Relaxed structures from a DFT study of the aqueous oxidation of the Si-Si bond of SiF-Si across the dimer of a nine-atom cage cut from Si(100) and capped with H (a cluster model of silicon) by HO2⁻; 3 further explicit waters, multistep oxidation

They can include metastable forms and fragments. Learned potentials proposed many of the starting structures.

The reactants' complex (1 F, 20 H, 5 O and 9 Si atoms, charge -1, singlet), relaxed in B3LYP-D4 in a continuum of water:
35
pbc="F F F"
F 0.522 -1.252 -2.507
Si 1.122 -0.351 -1.258
Si 2.623 1.288 -2.041
Si 2.478 2.824 -0.265
Si 3.223 1.829 1.733
Si 2.085 -0.181 2.184
Si 2.337 -1.599 0.324
Si -0.226 0.237 2.169
Si -0.558 0.84 -0.078
Si 0.145 3.085 -0.188
O -3.452 -1.604 -0.843
O -4.238 -2.834 -0.98
O -2.37 -1.206 -3.231
O -1.089 -2.542 -0.096
O -4.053 -0.73 1.564
H 3.991 0.757 -2.28
H 2.133 1.933 -3.292
H 3.227 4.086 -0.521
H 3.011 2.781 2.859
H 4.684 1.557 1.637
H 2.589 -0.782 3.451
H 3.762 -1.74 -0.084
H 1.779 -2.95 0.584
H -0.612 1.335 3.096
H -0.984 -0.985 2.556
H -1.931 0.624 -0.596
H -0.322 3.752 -1.435
H -0.327 3.884 0.975
H -5.079 -2.511 -1.342
H -1.415 -1.262 -3.07
H -2.784 -1.351 -2.327
H -1.993 -2.187 -0.351
H -1.115 -2.613 0.869
H -3.352 -1.07 2.139
H -3.812 -1.064 0.643

The products' complex (1 F, 20 H, 5 O and 9 Si atoms, charge -1, singlet), relaxed in B3LYP-D4 in a continuum of water:
35
pbc="F F F"
F 1.616 1.337 -3.142
Si 1.06 0.607 -1.765
Si 2.672 -1.008 -1.168
Si 2.115 -1.818 0.963
Si 2.436 -0.045 2.467
Si 0.853 1.639 2.059
Si 0.94 2.367 -0.177
Si -1.228 0.732 2.648
Si -1.809 -1.002 1.168
Si -0.092 -2.621 1.087
O -0.358 -0.07 -2.055
O -2.189 -0.368 -0.317
O -0.557 -2.554 -3.039
O -2.152 1.648 -3.251
O -3.254 2.152 -0.64
H 2.706 -2.122 -2.157
H 4.04 -0.419 -1.095
H 3.027 -2.942 1.33
H 3.821 0.483 2.308
H 2.291 -0.517 3.873
H 1.144 2.807 2.943
H 2.153 3.226 -0.306
H -0.246 3.23 -0.452
H -1.128 0.192 4.035
H -2.284 1.785 2.644
H -3.036 -1.686 1.668
H -0.342 -3.571 -0.036
H -0.206 -3.4 2.356
H -1.489 1.007 -2.895
H -1.441 -0.252 -1.009
H -0.451 -3.138 -2.274
H -0.47 -1.634 -2.667
H -2.615 1.948 -2.442
H -2.907 1.251 -0.438
H -2.62 2.756 -0.222

An intermediate (1 F, 20 H, 5 O and 9 Si atoms, charge -1, singlet), relaxed in B3LYP-D4 in a continuum of water:
35
pbc="F F F"
F -0.567 -3.848 0.815
Si -0.278 -2.253 0.513
Si 2.003 -1.924 1.012
Si 3.038 -0.324 -0.358
Si 2.557 -0.907 -2.579
Si 0.293 -0.458 -2.997
Si -1.007 -1.935 -1.716
Si -0.146 1.789 -2.472
Si -0.013 2.149 -0.149
Si 2.316 1.87 0.08
O -3.399 -0.046 1.133
O -3.113 0.974 0.158
O -3.16 1.37 3.362
O -1.171 -1.42 1.613
O -0.479 0.877 3.032
H 2.685 -3.237 0.818
H 2.118 -1.569 2.455
H 4.509 -0.462 -0.129
H 2.883 -2.34 -2.834
H 3.397 -0.094 -3.505
H -0.006 -0.769 -4.428
H -2.438 -1.521 -1.69
H -0.952 -3.287 -2.347
H 0.763 2.586 -3.36
H -1.522 2.071 -2.993
H -0.02 3.669 -0.181
H 3.184 2.73 -0.79
H 2.775 2.169 1.474
H -2.132 1.156 0.256
H -3.436 0.469 1.996
H -3.487 0.947 4.171
H -0.601 -0.044 2.718
H -2.035 -0.987 1.366
H -0.382 1.357 2.177
H -2.177 1.243 3.376

An intermediate (1 F, 20 H, 5 O and 9 Si atoms, charge -1, singlet), relaxed in B3LYP-D4 in a continuum of water:
35
pbc="F F F"
F -1.191 2.579 -2.849
Si -0.782 1.476 -1.704
Si 1.545 1.773 -1.404
Si 2.211 1.993 0.838
Si 0.542 3.084 2.071
Si -1.341 1.69 2.19
Si -2.333 1.714 0.065
Si -0.74 -0.491 2.827
Si 0.671 -1.496 1.23
Si 2.561 -0.168 1.687
O -1.193 -0.024 -2.355
O -0.31 -0.414 -3.446
O 1.094 -2.222 -2.149
O -2.045 -2.246 -0.815
O -0.833 -4.216 -2.313
H 1.869 3.011 -2.169
H 2.264 0.644 -2.05
H 3.448 2.832 0.834
H 0.189 4.399 1.462
H 1.052 3.358 3.446
H -2.342 2.299 3.118
H -2.986 3.032 -0.177
H -3.371 0.659 -0.091
H -2.039 -1.224 2.972
H -0.227 -0.36 4.231
H 1.069 -2.701 2.068
H 2.981 -0.007 3.118
H 3.785 -0.674 0.987
H 0.257 -1.118 -2.988
H 0.53 -3.027 -2.237
H 0.966 -1.952 -1.207
H -1.281 -2.081 -0.214
H -1.952 -1.513 -1.456
H -0.693 -5.005 -1.768
H -1.372 -3.605 -1.751

An intermediate (1 F, 20 H, 5 O and 9 Si atoms, charge -1, singlet), relaxed in B3LYP-D4 in a continuum of water:
35
pbc="F F F"
F -0.054 1.31 -1.805
Si -0.449 0.107 -0.411
Si -1.035 -1.46 1.396
Si 0.519 -3.223 1.284
Si 2.696 -2.427 1.651
Si 3.081 -0.5 0.363
Si 1.353 1.042 0.801
Si 2.715 -1.047 -1.89
Si 0.416 -1.544 -1.903
Si 0.289 -3.708 -0.999
O -1.215 3.575 -2.374
O -2.494 3.179 -1.833
O -2.602 4.375 0.556
O -2.03 0.738 -0.412
O -2.732 2.005 1.897
H -1.073 -0.911 2.791
H -2.37 -2.126 1.221
H 0.263 -4.404 2.162
H 3.704 -3.475 1.318
H 2.88 -2.099 3.095
H 4.452 0.027 0.633
H 1.788 2.402 0.364
H 1.114 1.121 2.272
H 3.02 0.131 -2.754
H 3.581 -2.17 -2.355
H -0.137 -1.462 -3.288
H 1.325 -4.625 -1.554
H -1.038 -4.344 -1.245
H -2.526 3.677 -0.963
H -1.767 4.806 0.792
H -2.651 3.569 1.132
H -0.669 2.765 -2.19
H -2.185 1.492 -1.022
H -2.539 1.453 1.098
H -3.628 1.755 2.17
